Relaxed surfaces of Te9Sr8K2 (R-3m)

Miller indices refer to the conventional cell with roughly a = 4.8 Å, c = 106.6 Å. A slab's termination, or an adsorbate's site, needn't be the most stable one. Unless it was free, the lattice is the bulk crystal's, which may come from another functional.

A (0001) slab (2 K, 8 Sr and 9 Te atoms), relaxed in r2SCAN+rVV10:
19
Lattice="4.7819 0 0 -2.391 4.1412 0 0 0 48.8941" pbc="T T F"
K 0 0 7.566
Te 2.391 1.38 9.248
Sr 0 2.761 11.138
Te 0 0 13.042
Sr 2.391 1.38 14.942
Te 0 2.761 16.844
Sr 0 0 18.744
Te 2.391 1.38 20.645
Sr 0 2.761 22.546
Te 0 0 24.447
Sr 2.391 1.38 26.348
Te 0 2.761 28.249
Sr 0 0 30.15
Te 2.391 1.38 32.051
Sr 0 2.761 33.952
Te 0 0 35.852
Sr 2.391 1.38 37.756
Te 0 2.761 39.646
K 0 0 41.328

A (0001) slab (4 K, 16 Sr and 18 Te atoms), relaxed in r2SCAN+rVV10 with the first 20 atoms held:
38
Lattice="4.7819 0 0 -2.391 4.1412 0 0 0 84.4309" pbc="T T F"
Te 0 0 24.447
Sr 2.391 1.38 26.323
Te 0 2.761 28.199
Sr 0 0 30.076
Te 2.391 1.38 31.952
Sr 0 2.761 33.829
Te 0 0 35.706
Sr 2.391 1.38 37.584
Te 0 2.761 39.453
K 0 0 41.114
K 0 2.761 43.317
Te 0 0 44.978
Sr 2.391 1.38 46.847
Te 0 2.761 48.725
Sr 0 0 50.602
Te 2.391 1.38 52.478
Sr 0 2.761 54.355
Te 0 0 56.231
Sr 2.391 1.38 58.108
Te 0 2.761 59.984
K 0 0 7.566
Te 2.391 1.38 9.248
Sr 0 2.761 11.138
Te 0 0 13.042
Sr 2.391 1.38 14.942
Te 0 2.761 16.844
Sr 0 0 18.744
Te 2.391 1.38 20.645
Sr 0 2.761 22.546
Sr 0 0 61.885
Te 2.391 1.38 63.786
Sr 0 2.761 65.687
Te 0 0 67.587
Sr 2.391 1.38 69.489
Te 0 2.761 71.388
Sr 0 0 73.293
Te 2.391 1.38 75.183
K 0 2.761 76.865
